Relaxed crystal structures

PbZrO3 (Pm-3m), relaxed in B3LYP:
{"group": "Pm-3m", "cell": {"a": 4.187}, "sites": [["Pb", "1a", 0, 0, 0], ["Zr", "1b", 0.5, 0.5, 0.5], ["O", "3c", 0, 0.5, 0.5]]}

Pb7ZnZr8O24 (P1), relaxed in B3LYP:
{"group": "P1", "cell": {"a": 8.435, "b": 8.452, "c": 8.427, "alpha": 89.38, "beta": 90.56, "gamma": 90.6}, "sites": [["Zn", "1a", 0.1748, 0.0041, 0.0039], ["Pb", "1a", 0.0342, -0.0375, 0.4686], ["Pb", "1a", 0.0124, 0.4391, -0.0098], ["Pb", "1a", -0.0009, 0.4843, 0.4512], ["Pb", "1a", 0.5476, -0.03, -0.0452], ["Pb", "1a", 0.5161, -0.0558, 0.4964], ["Pb", "1a", 0.5273, 0.4628, -0.0435], ["Pb", "1a", 0.5527, 0.4856, 0.4794], ["Zr", "1a", 0.2635, 0.2518, 0.2558], ["Zr", "1a", 0.2531, 0.2481, 0.7376], ["Zr", "1a", 0.2595, 0.7383, 0.2446], ["Zr", "1a", 0.2488, 0.7388, 0.7509], ["Zr", "1a", 0.7525, 0.2352, 0.2447], ["Zr", "1a", 0.7625, 0.24, 0.7404], ["Zr", "1a", 0.7568, 0.7503, 0.2383], ["Zr", "1a", 0.7701, 0.7425, 0.7463], ["O", "1a", -0.0035, 0.2825, 0.2586], ["O", "1a", 0.2143, 0.0028, 0.2356], ["O", "1a", 0.2206, 0.2511, 0.0054], ["O", "1a", -0.0002, 0.2837, 0.7517], ["O", "1a", 0.2255, 0.0052, 0.7791], ["O", "1a", 0.2474, 0.2314, 0.5], ["O", "1a", 0, 0.7407, 0.2892], ["O", "1a", 0.2463, 0.5008, 0.2673], ["O", "1a", 0.2367, 0.7641, 0.003], ["O", "1a", 0.0029, 0.7348, 0.7215], ["O", "1a", 0.2723, 0.5003, 0.7624], ["O", "1a", 0.2601, 0.7895, 0.5014], ["O", "1a", 0.5018, 0.2587, 0.2431], ["O", "1a", 0.7615, -0.0011, 0.2541], ["O", "1a", 0.7585, 0.2791, -0.0002], ["O", "1a", 0.4996, 0.2433, 0.779], ["O", "1a", 0.7491, 0, 0.7624], ["O", "1a", 0.7378, 0.2617, 0.5004], ["O", "1a", 0.4996, 0.7657, 0.2594], ["O", "1a", 0.746, 0.5057, 0.2797], ["O", "1a", 0.739, 0.7479, -0.0026], ["O", "1a", 0.496, 0.7858, 0.755], ["O", "1a", 0.7154, 0.5018, 0.7451], ["O", "1a", 0.7222, 0.7574, 0.5036]]}

Pb7ZnZr8O24 (P1), relaxed in PBEsol:
{"group": "P1", "cell": {"a": 8.294, "b": 8.32, "c": 8.311, "alpha": 89.61, "beta": 90.39, "gamma": 90.39}, "sites": [["Zn", "1a", 0.1654, 0.0048, 0.0048], ["Pb", "1a", 0.0268, -0.0299, 0.4737], ["Pb", "1a", 0.0061, 0.4489, -0.0036], ["Pb", "1a", -0.0068, 0.4908, 0.4616], ["Pb", "1a", 0.54, -0.0206, -0.0396], ["Pb", "1a", 0.512, -0.0446, 0.4972], ["Pb", "1a", 0.5221, 0.4659, -0.0327], ["Pb", "1a", 0.5437, 0.4956, 0.4877], ["Zr", "1a", 0.2587, 0.2532, 0.2562], ["Zr", "1a", 0.25, 0.25, 0.74], ["Zr", "1a", 0.2551, 0.7408, 0.2467], ["Zr", "1a", 0.2471, 0.7407, 0.75], ["Zr", "1a", 0.7503, 0.2384, 0.2477], ["Zr", "1a", 0.7594, 0.2423, 0.7427], ["Zr", "1a", 0.7529, 0.7502, 0.2397], ["Zr", "1a", 0.7643, 0.7445, 0.7483], ["O", "1a", -0.0037, 0.2876, 0.2583], ["O", "1a", 0.2021, 0.0025, 0.2335], ["O", "1a", 0.2184, 0.2571, 0.0042], ["O", "1a", -0.0017, 0.2942, 0.7498], ["O", "1a", 0.2116, 0.0035, 0.7809], ["O", "1a", 0.2463, 0.2173, 0.5007], ["O", "1a", -0.0021, 0.7366, 0.2945], ["O", "1a", 0.2501, 0.5013, 0.2784], ["O", "1a", 0.2326, 0.7579, 0.0023], ["O", "1a", 0.0001, 0.7261, 0.7148], ["O", "1a", 0.281, 0.5, 0.7534], ["O", "1a", 0.2601, 0.7982, 0.5015], ["O", "1a", 0.4994, 0.2522, 0.2332], ["O", "1a", 0.7667, -0.0013, 0.2555], ["O", "1a", 0.7588, 0.2869, 0.0001], ["O", "1a", 0.4978, 0.2322, 0.7869], ["O", "1a", 0.7548, -0.0004, 0.7694], ["O", "1a", 0.7318, 0.2595, 0.5012], ["O", "1a", 0.4971, 0.7747, 0.2577], ["O", "1a", 0.7392, 0.5039, 0.2808], ["O", "1a", 0.7348, 0.7379, -0.0024], ["O", "1a", 0.4946, 0.7938, 0.7542], ["O", "1a", 0.7031, 0.501, 0.7424], ["O", "1a", 0.7152, 0.7548, 0.5032]]}

Pb7PtZr8O24 (P1), relaxed in B3LYP:
{"group": "P1", "cell": {"a": 8.486, "b": 8.215, "c": 8.467, "alpha": 90.04, "beta": 88.32, "gamma": 90.03}, "sites": [["Pt", "1a", 0.093, 0.0051, 0.0927], ["Pb", "1a", 0.0283, 0.0008, 0.5403], ["Pb", "1a", 0.0246, 0.4655, 0.032], ["Pb", "1a", 0.0409, 0.5007, 0.536], ["Pb", "1a", 0.5523, 0, 0.0072], ["Pb", "1a", 0.5243, -0.0044, 0.5184], ["Pb", "1a", 0.5429, 0.5009, 0.0332], ["Pb", "1a", 0.5288, 0.5127, 0.539], ["Zr", "1a", 0.2693, 0.2432, 0.2664], ["Zr", "1a", 0.2559, 0.2459, 0.7575], ["Zr", "1a", 0.2664, 0.7532, 0.2636], ["Zr", "1a", 0.2508, 0.7552, 0.7655], ["Zr", "1a", 0.7549, 0.2443, 0.2564], ["Zr", "1a", 0.7571, 0.2495, 0.7522], ["Zr", "1a", 0.7637, 0.7556, 0.2518], ["Zr", "1a", 0.7605, 0.7517, 0.7552], ["O", "1a", -0.0011, 0.2019, 0.2202], ["O", "1a", 0.3113, -0.0003, 0.3236], ["O", "1a", 0.2231, 0.2019, 0.001], ["O", "1a", -0.004, 0.2351, 0.7269], ["O", "1a", 0.2548, -0.0001, 0.6953], ["O", "1a", 0.2364, 0.291, 0.5], ["O", "1a", 0.0017, 0.8123, 0.228], ["O", "1a", 0.2122, 0.4991, 0.2168], ["O", "1a", 0.2292, 0.8116, 0.0037], ["O", "1a", -0.0026, 0.7682, 0.7254], ["O", "1a", 0.2136, 0.5006, 0.7778], ["O", "1a", 0.2384, 0.7074, 0.4996], ["O", "1a", 0.5, 0.2896, 0.2399], ["O", "1a", 0.6956, -0.0006, 0.2441], ["O", "1a", 0.7262, 0.2481, -0.0041], ["O", "1a", 0.491, 0.2659, 0.7395], ["O", "1a", 0.7193, -0.0005, 0.7499], ["O", "1a", 0.7393, 0.2454, 0.4942], ["O", "1a", 0.4992, 0.7091, 0.2407], ["O", "1a", 0.7815, 0.5, 0.2252], ["O", "1a", 0.7257, 0.7538, -0.0032], ["O", "1a", 0.4892, 0.7332, 0.7381], ["O", "1a", 0.7448, 0.5013, 0.7383], ["O", "1a", 0.7361, 0.7502, 0.4933]]}

Pb7InZr8O24 (P1), relaxed in B3LYP:
{"group": "P1", "cell": {"a": 8.445, "b": 8.44, "c": 8.43, "alpha": 89.45, "beta": 90.54, "gamma": 90.54}, "sites": [["In", "1a", 0.0905, -0.0015, -0.0031], ["Pb", "1a", 0.0336, -0.0364, 0.4665], ["Pb", "1a", 0.0122, 0.4426, -0.0079], ["Pb", "1a", 0.0003, 0.4862, 0.4478], ["Pb", "1a", 0.5182, -0.0168, -0.0547], ["Pb", "1a", 0.5175, -0.054, 0.4925], ["Pb", "1a", 0.534, 0.4673, -0.0382], ["Pb", "1a", 0.5554, 0.494, 0.4858], ["Zr", "1a", 0.2641, 0.2505, 0.2538], ["Zr", "1a", 0.2532, 0.251, 0.7367], ["Zr", "1a", 0.2596, 0.7391, 0.243], ["Zr", "1a", 0.2486, 0.7376, 0.7477], ["Zr", "1a", 0.75, 0.2365, 0.2463], ["Zr", "1a", 0.7613, 0.2409, 0.7406], ["Zr", "1a", 0.7541, 0.7515, 0.2354], ["Zr", "1a", 0.7667, 0.7474, 0.75], ["O", "1a", -0.0055, 0.2819, 0.259], ["O", "1a", 0.2131, 0.002, 0.2386], ["O", "1a", 0.2141, 0.25, 0.0052], ["O", "1a", -0.001, 0.2767, 0.752], ["O", "1a", 0.2368, 0.0051, 0.7816], ["O", "1a", 0.2484, 0.2334, 0.4994], ["O", "1a", -0.002, 0.7417, 0.2874], ["O", "1a", 0.2432, 0.5006, 0.2643], ["O", "1a", 0.2299, 0.7628, 0.002], ["O", "1a", 0.001, 0.7445, 0.7256], ["O", "1a", 0.2685, 0.4996, 0.7595], ["O", "1a", 0.2583, 0.7859, 0.5004], ["O", "1a", 0.5005, 0.255, 0.2358], ["O", "1a", 0.7597, -0.0009, 0.2591], ["O", "1a", 0.7577, 0.2842, 0.0004], ["O", "1a", 0.4983, 0.2416, 0.784], ["O", "1a", 0.7416, 0.0009, 0.7616], ["O", "1a", 0.7333, 0.2609, 0.501], ["O", "1a", 0.4983, 0.7662, 0.2568], ["O", "1a", 0.7441, 0.5058, 0.2809], ["O", "1a", 0.7414, 0.7372, -0.0022], ["O", "1a", 0.4938, 0.7829, 0.7564], ["O", "1a", 0.7138, 0.502, 0.7429], ["O", "1a", 0.7173, 0.7549, 0.5046]]}

Pb7CrZr8O24 (P1), relaxed in B3LYP:
{"group": "P1", "cell": {"a": 8.412, "b": 8.459, "c": 8.459, "alpha": 89.39, "beta": 90.59, "gamma": 90.53}, "sites": [["Cr", "1a", 0.1866, 0.0066, 0.0037], ["Pb", "1a", 0.0325, -0.0386, 0.4678], ["Pb", "1a", 0.0099, 0.4373, -0.0085], ["Pb", "1a", -0.0014, 0.4852, 0.4509], ["Pb", "1a", 0.5481, -0.0245, -0.0466], ["Pb", "1a", 0.5156, -0.0561, 0.4952], ["Pb", "1a", 0.5265, 0.4655, -0.0454], ["Pb", "1a", 0.5534, 0.4895, 0.4783], ["Zr", "1a", 0.2635, 0.2525, 0.2568], ["Zr", "1a", 0.2525, 0.25, 0.7367], ["Zr", "1a", 0.2587, 0.7399, 0.2443], ["Zr", "1a", 0.2482, 0.7411, 0.7502], ["Zr", "1a", 0.7521, 0.2359, 0.2446], ["Zr", "1a", 0.7623, 0.2416, 0.7391], ["Zr", "1a", 0.7559, 0.7517, 0.2361], ["Zr", "1a", 0.7693, 0.7443, 0.7465], ["O", "1a", -0.0033, 0.2833, 0.2601], ["O", "1a", 0.2175, 0.0042, 0.2407], ["O", "1a", 0.2165, 0.2438, 0.005], ["O", "1a", -0.0002, 0.2874, 0.7494], ["O", "1a", 0.2262, 0.0073, 0.7726], ["O", "1a", 0.25, 0.2414, 0.5], ["O", "1a", -0.0004, 0.743, 0.2913], ["O", "1a", 0.246, 0.5025, 0.2596], ["O", "1a", 0.2301, 0.7733, 0.0024], ["O", "1a", 0.0022, 0.7357, 0.7175], ["O", "1a", 0.2745, 0.5027, 0.7686], ["O", "1a", 0.2622, 0.7853, 0.5011], ["O", "1a", 0.502, 0.2595, 0.2414], ["O", "1a", 0.7613, -0.0001, 0.2603], ["O", "1a", 0.7611, 0.2786, 0], ["O", "1a", 0.4997, 0.2439, 0.782], ["O", "1a", 0.7492, 0.0019, 0.7573], ["O", "1a", 0.7376, 0.2663, 0.5003], ["O", "1a", 0.4993, 0.7676, 0.2556], ["O", "1a", 0.7466, 0.5076, 0.2784], ["O", "1a", 0.7426, 0.7499, -0.003], ["O", "1a", 0.4955, 0.7882, 0.759], ["O", "1a", 0.714, 0.5034, 0.7466], ["O", "1a", 0.7176, 0.7548, 0.5041]]}

Pb7Zr8GeO24 (P1), relaxed in PBEsol:
{"group": "P1", "cell": {"a": 8.328, "b": 8.309, "c": 8.229, "alpha": 89.65, "beta": 90.19, "gamma": 90.36}, "sites": [["Ge", "1a", 0.0859, -0.0386, 0.0002], ["Pb", "1a", 0.0139, -0.034, 0.4879], ["Pb", "1a", 0.0084, 0.4561, 0.0001], ["Pb", "1a", -0.0007, 0.4892, 0.4631], ["Pb", "1a", 0.512, -0.0131, -0.0352], ["Pb", "1a", 0.5299, -0.0274, 0.4984], ["Pb", "1a", 0.5198, 0.4616, -0.0213], ["Pb", "1a", 0.5454, 0.4938, 0.4919], ["Zr", "1a", 0.2582, 0.2485, 0.2507], ["Zr", "1a", 0.2501, 0.2514, 0.7437], ["Zr", "1a", 0.2585, 0.7428, 0.2526], ["Zr", "1a", 0.2509, 0.7397, 0.7438], ["Zr", "1a", 0.7523, 0.2396, 0.2481], ["Zr", "1a", 0.7598, 0.2428, 0.7468], ["Zr", "1a", 0.7524, 0.7503, 0.2401], ["Zr", "1a", 0.7596, 0.7458, 0.7519], ["O", "1a", -0.0016, 0.2824, 0.254], ["O", "1a", 0.2216, 0.0032, 0.1935], ["O", "1a", 0.2367, 0.2985, 0.0029], ["O", "1a", 0, 0.2797, 0.7558], ["O", "1a", 0.2344, 0.0051, 0.8214], ["O", "1a", 0.2454, 0.2081, 0.5008], ["O", "1a", -0.0024, 0.7481, 0.3004], ["O", "1a", 0.2434, 0.5038, 0.2878], ["O", "1a", 0.1977, 0.7468, 0.0015], ["O", "1a", -0.001, 0.7561, 0.706], ["O", "1a", 0.2667, 0.503, 0.7276], ["O", "1a", 0.2631, 0.8106, 0.5], ["O", "1a", 0.5, 0.2593, 0.2342], ["O", "1a", 0.7534, -0.0006, 0.2755], ["O", "1a", 0.7513, 0.2834, 0.0007], ["O", "1a", 0.4966, 0.2399, 0.7842], ["O", "1a", 0.7368, 0, 0.744], ["O", "1a", 0.7294, 0.2623, 0.5016], ["O", "1a", 0.4961, 0.7687, 0.2388], ["O", "1a", 0.7455, 0.5041, 0.2777], ["O", "1a", 0.7471, 0.7407, -0.0018], ["O", "1a", 0.4915, 0.7823, 0.7694], ["O", "1a", 0.7118, 0.5013, 0.7412], ["O", "1a", 0.7031, 0.7504, 0.5027]]}

Pb7MnZr8O24 (Pm), relaxed in PBEsol:
{"group": "Pm", "cell": {"a": 8.212, "b": 8.198, "c": 8.231, "beta": 90.76}, "sites": [["Pb", "1a", 0, 0, 0], ["Pb", "1a", 0.007, 0, 0.5059], ["Pb", "1a", 0.4801, 0, 0.4822], ["Pb", "1a", 0.4901, 0, 0.992], ["Pb", "1b", 0.4904, 0.5, 0.9892], ["Pb", "1b", 0.9604, 0.5, 0.513], ["Pb", "1b", 0.981, 0.5, 0.0007], ["Mn", "1b", 0.525, 0.5, 0.4336], ["Zr", "2c", 0.2258, 0.2523, 0.7607], ["Zr", "2c", 0.2329, 0.2552, 0.2649], ["Zr", "2c", 0.7208, 0.2497, 0.7515], ["Zr", "2c", 0.7329, 0.2451, 0.2536], ["O", "1a", 0.1832, 0, 0.2442], ["O", "1a", 0.2308, 0, 0.8156], ["O", "1a", 0.685, 0, 0.7269], ["O", "1a", 0.7609, 0, 0.311], ["O", "1b", 0.1873, 0.5, 0.751], ["O", "1b", 0.299, 0.5, 0.3213], ["O", "1b", 0.6832, 0.5, 0.2303], ["O", "1b", 0.7325, 0.5, 0.8101], ["O", "2c", 0.1849, 0.2799, 0.0202], ["O", "2c", 0.245, 0.2022, 0.5176], ["O", "2c", 0.4704, 0.2655, 0.8079], ["O", "2c", 0.4775, 0.203, 0.2412], ["O", "2c", 0.6768, 0.31, 0.5084], ["O", "2c", 0.7494, 0.2162, 0.0116], ["O", "2c", 0.9682, 0.2265, 0.7333], ["O", "2c", 0.9778, 0.2962, 0.3002]]}

Pb7BiZr8O24 (P1), relaxed in B3LYP:
{"group": "P1", "cell": {"a": 8.451, "b": 8.477, "c": 8.425, "alpha": 90.8, "beta": 89.32, "gamma": 90.63}, "sites": [["Bi", "1a", 0.0495, -0.0131, 0.0396], ["Pb", "1a", 0.037, -0.0391, 0.5253], ["Pb", "1a", 0.0338, 0.452, 0.0144], ["Pb", "1a", 0.0304, 0.4704, 0.5401], ["Pb", "1a", 0.5342, -0.0428, 0.0371], ["Pb", "1a", 0.5266, -0.0444, 0.5281], ["Pb", "1a", 0.5397, 0.4635, 0.0267], ["Pb", "1a", 0.5472, 0.4734, 0.5291], ["Zr", "1a", 0.262, 0.2513, 0.2569], ["Zr", "1a", 0.2637, 0.2417, 0.7511], ["Zr", "1a", 0.2524, 0.7347, 0.2571], ["Zr", "1a", 0.2577, 0.7452, 0.7563], ["Zr", "1a", 0.7569, 0.238, 0.2548], ["Zr", "1a", 0.7574, 0.2377, 0.7525], ["Zr", "1a", 0.7634, 0.7391, 0.2568], ["Zr", "1a", 0.758, 0.7445, 0.7583], ["O", "1a", -0.001, 0.2414, 0.2061], ["O", "1a", 0.2311, 0.0038, 0.2262], ["O", "1a", 0.2586, 0.2812, -0.0066], ["O", "1a", 0, 0.2758, 0.7525], ["O", "1a", 0.2431, 0.0038, 0.7279], ["O", "1a", 0.226, 0.2606, 0.495], ["O", "1a", -0.0022, 0.7507, 0.2856], ["O", "1a", 0.2314, 0.4984, 0.2427], ["O", "1a", 0.2109, 0.7687, -0.0002], ["O", "1a", -0.0015, 0.7579, 0.7188], ["O", "1a", 0.2419, 0.5065, 0.7319], ["O", "1a", 0.2594, 0.7714, 0.4977], ["O", "1a", 0.5, 0.2634, 0.2455], ["O", "1a", 0.7232, -0.0014, 0.2536], ["O", "1a", 0.7298, 0.2544, -0.0051], ["O", "1a", 0.5027, 0.26, 0.7243], ["O", "1a", 0.7478, 0, 0.7264], ["O", "1a", 0.7568, 0.2748, 0.495], ["O", "1a", 0.4918, 0.7557, 0.2239], ["O", "1a", 0.74, 0.4987, 0.231], ["O", "1a", 0.7445, 0.7647, 0], ["O", "1a", 0.4977, 0.7694, 0.7568], ["O", "1a", 0.7346, 0.5034, 0.7434], ["O", "1a", 0.712, 0.7464, 0.4987]]}

Pb7MgZr8O24 (P1), relaxed in B3LYP:
{"group": "P1", "cell": {"a": 8.446, "b": 8.429, "c": 8.418, "alpha": 90.59, "beta": 89.41, "gamma": 90.57}, "sites": [["Mg", "1a", 0.1619, 0.0042, -0.003], ["Pb", "1a", 0.0341, -0.0341, 0.5335], ["Pb", "1a", 0.015, 0.4416, 0.0119], ["Pb", "1a", 0.0008, 0.4847, 0.5487], ["Pb", "1a", 0.5444, -0.028, 0.0434], ["Pb", "1a", 0.5132, -0.0549, 0.503], ["Pb", "1a", 0.5274, 0.4664, 0.0424], ["Pb", "1a", 0.5511, 0.4852, 0.5184], ["Zr", "1a", 0.2528, 0.247, 0.2611], ["Zr", "1a", 0.2625, 0.2509, 0.7451], ["Zr", "1a", 0.2471, 0.742, 0.2477], ["Zr", "1a", 0.2581, 0.7407, 0.7557], ["Zr", "1a", 0.7613, 0.2414, 0.2586], ["Zr", "1a", 0.7513, 0.2372, 0.7552], ["Zr", "1a", 0.7686, 0.7444, 0.253], ["Zr", "1a", 0.7552, 0.751, 0.7605], ["O", "1a", -0.0019, 0.2843, 0.2502], ["O", "1a", 0.2244, 0.0062, 0.223], ["O", "1a", 0.2111, 0.2399, -0.0057], ["O", "1a", -0.0053, 0.2812, 0.7376], ["O", "1a", 0.212, 0.0035, 0.7625], ["O", "1a", 0.2482, 0.238, 0.4999], ["O", "1a", 0.001, 0.7352, 0.2747], ["O", "1a", 0.2693, 0.5014, 0.2278], ["O", "1a", 0.2295, 0.7758, -0.0039], ["O", "1a", -0.0019, 0.7421, 0.7114], ["O", "1a", 0.2432, 0.5015, 0.7409], ["O", "1a", 0.2581, 0.7866, 0.4981], ["O", "1a", 0.498, 0.2435, 0.218], ["O", "1a", 0.749, 0.0009, 0.2331], ["O", "1a", 0.7591, 0.2819, 0], ["O", "1a", 0.5, 0.2585, 0.7606], ["O", "1a", 0.7619, 0, 0.749], ["O", "1a", 0.7322, 0.2599, 0.4988], ["O", "1a", 0.4943, 0.7865, 0.2433], ["O", "1a", 0.7127, 0.5027, 0.2564], ["O", "1a", 0.7377, 0.7467, 0.0017], ["O", "1a", 0.4978, 0.7677, 0.7416], ["O", "1a", 0.7441, 0.5059, 0.7177], ["O", "1a", 0.72, 0.7606, 0.4958]]}

Pb7GaZr8O24 (P1), relaxed in B3LYP:
{"group": "P1", "cell": {"a": 8.442, "b": 8.461, "c": 8.361, "alpha": 89.44, "beta": 90.38, "gamma": 90.63}, "sites": [["Ga", "1a", 0.115, -0.034, 0.0003], ["Pb", "1a", 0.0216, -0.0434, 0.4826], ["Pb", "1a", 0.0129, 0.4463, -0.0051], ["Pb", "1a", 0.0025, 0.4819, 0.4549], ["Pb", "1a", 0.528, -0.021, -0.0461], ["Pb", "1a", 0.5263, -0.043, 0.4912], ["Pb", "1a", 0.5244, 0.4564, -0.031], ["Pb", "1a", 0.5524, 0.4877, 0.4853], ["Zr", "1a", 0.2608, 0.2481, 0.2504], ["Zr", "1a", 0.2509, 0.25, 0.7412], ["Zr", "1a", 0.2596, 0.7382, 0.2501], ["Zr", "1a", 0.2508, 0.7359, 0.745], ["Zr", "1a", 0.7516, 0.2362, 0.2464], ["Zr", "1a", 0.7615, 0.2411, 0.7438], ["Zr", "1a", 0.7547, 0.7498, 0.2378], ["Zr", "1a", 0.7643, 0.7439, 0.75], ["O", "1a", -0.0037, 0.284, 0.2518], ["O", "1a", 0.2198, 0.0039, 0.2063], ["O", "1a", 0.2364, 0.2896, 0.0038], ["O", "1a", -0.0008, 0.2766, 0.7577], ["O", "1a", 0.2347, 0.007, 0.8082], ["O", "1a", 0.2424, 0.2199, 0.5004], ["O", "1a", -0.0023, 0.7451, 0.2949], ["O", "1a", 0.2444, 0.503, 0.2818], ["O", "1a", 0.2126, 0.7504, 0.0019], ["O", "1a", 0, 0.7542, 0.7113], ["O", "1a", 0.2628, 0.5027, 0.7362], ["O", "1a", 0.2599, 0.8015, 0.4996], ["O", "1a", 0.5001, 0.2587, 0.2428], ["O", "1a", 0.7523, -0.0003, 0.2649], ["O", "1a", 0.7489, 0.2785, 0.0003], ["O", "1a", 0.4971, 0.2462, 0.7778], ["O", "1a", 0.7368, 0.0014, 0.7525], ["O", "1a", 0.7376, 0.2633, 0.5007], ["O", "1a", 0.4966, 0.7664, 0.2502], ["O", "1a", 0.7435, 0.5063, 0.2764], ["O", "1a", 0.744, 0.7494, -0.0025], ["O", "1a", 0.4915, 0.7809, 0.7624], ["O", "1a", 0.7189, 0.5029, 0.7438], ["O", "1a", 0.7132, 0.7565, 0.5033]]}

Pb7CuZr8O24 (P1), relaxed in B3LYP:
{"group": "P1", "cell": {"a": 8.465, "b": 8.44, "c": 8.447, "alpha": 89.33, "beta": 90.68, "gamma": 90.61}, "sites": [["Cu", "1a", 0.1955, 0.0075, 0.0053], ["Pb", "1a", 0.0345, -0.0384, 0.4664], ["Pb", "1a", 0.0104, 0.4333, -0.0074], ["Pb", "1a", 0, 0.486, 0.4477], ["Pb", "1a", 0.5479, -0.0255, -0.0503], ["Pb", "1a", 0.5173, -0.0564, 0.4963], ["Pb", "1a", 0.5277, 0.4654, -0.0467], ["Pb", "1a", 0.5558, 0.491, 0.4776], ["Zr", "1a", 0.2649, 0.2525, 0.2569], ["Zr", "1a", 0.2526, 0.2499, 0.7376], ["Zr", "1a", 0.2599, 0.7413, 0.2442], ["Zr", "1a", 0.2477, 0.7419, 0.7512], ["Zr", "1a", 0.7513, 0.2363, 0.2447], ["Zr", "1a", 0.7633, 0.2426, 0.7384], ["Zr", "1a", 0.7564, 0.7524, 0.2358], ["Zr", "1a", 0.7715, 0.7443, 0.7461], ["O", "1a", -0.0053, 0.2827, 0.259], ["O", "1a", 0.2187, 0.0044, 0.2381], ["O", "1a", 0.2175, 0.2428, 0.0059], ["O", "1a", -0.001, 0.2859, 0.75], ["O", "1a", 0.2284, 0.0076, 0.7784], ["O", "1a", 0.2472, 0.2373, 0.5003], ["O", "1a", -0.0016, 0.7438, 0.2909], ["O", "1a", 0.2423, 0.5028, 0.2609], ["O", "1a", 0.2328, 0.7761, 0.003], ["O", "1a", 0.0023, 0.737, 0.717], ["O", "1a", 0.2716, 0.5029, 0.77], ["O", "1a", 0.2596, 0.7893, 0.5012], ["O", "1a", 0.5011, 0.2623, 0.2421], ["O", "1a", 0.7573, 0, 0.2594], ["O", "1a", 0.7588, 0.2797, -0.0002], ["O", "1a", 0.4984, 0.2448, 0.7814], ["O", "1a", 0.7465, 0.0018, 0.7571], ["O", "1a", 0.7362, 0.2652, 0.5002], ["O", "1a", 0.4986, 0.7641, 0.258], ["O", "1a", 0.7473, 0.5079, 0.2797], ["O", "1a", 0.7408, 0.7495, -0.0034], ["O", "1a", 0.4942, 0.7871, 0.7564], ["O", "1a", 0.7143, 0.5035, 0.7455], ["O", "1a", 0.7183, 0.7555, 0.5042]]}
